Relaxed crystal structures

Pd8GaGe2 (C2/m), relaxed in r2SCAN:
{"group": "C2/m", "cell": {"a": 14.388, "b": 4.084, "c": 6.012, "beta": 110.32}, "sites": [["Pd", "4i", 0.0938, 0, 0.4607], ["Pd", "4i", 0.1721, 0, 0.9572], ["Pd", "4i", 0.3087, 0, 0.7102], ["Pd", "4i", 0.472, 0, 0.2189], ["Ga", "2a", 0, 0, 0], ["Ge", "4i", 0.3198, 0, 0.315]]}

Dy2Pd2Ga (Immm), relaxed in r2SCAN:
{"group": "Immm", "cell": {"a": 4.358, "b": 5.633, "c": 8.312}, "sites": [["Dy", "4i", 0, 0, 0.2986], ["Pd", "4g", 0, 0.2616, 0], ["Ga", "2b", 0, 0.5, 0.5]]}

Dy2Pd2Ga (C2/c), relaxed in r2SCAN:
{"group": "C2/c", "cell": {"a": 9.74, "b": 5.497, "c": 7.854, "beta": 105.4}, "sites": [["Dy", "8f", 0.3495, 0.1465, 0.3498], ["Pd", "8f", 0.1294, 0.1301, 0.9973], ["Ga", "4e", 0, 0.1802, 0.25]]}

Pd3CuGa4 (R3), relaxed in r2SCAN:
{"group": "R3", "cell": {"a": 6.896, "c": 8.434}, "sites": [["Pd", "9b", 0.0229, 0.7565, 0], ["Cu", "3a", 0, 0, 0.525], ["Ga", "3a", 0, 0, 0.2255], ["Ga", "9b", 0.101, 0.3929, 0.4349]]}
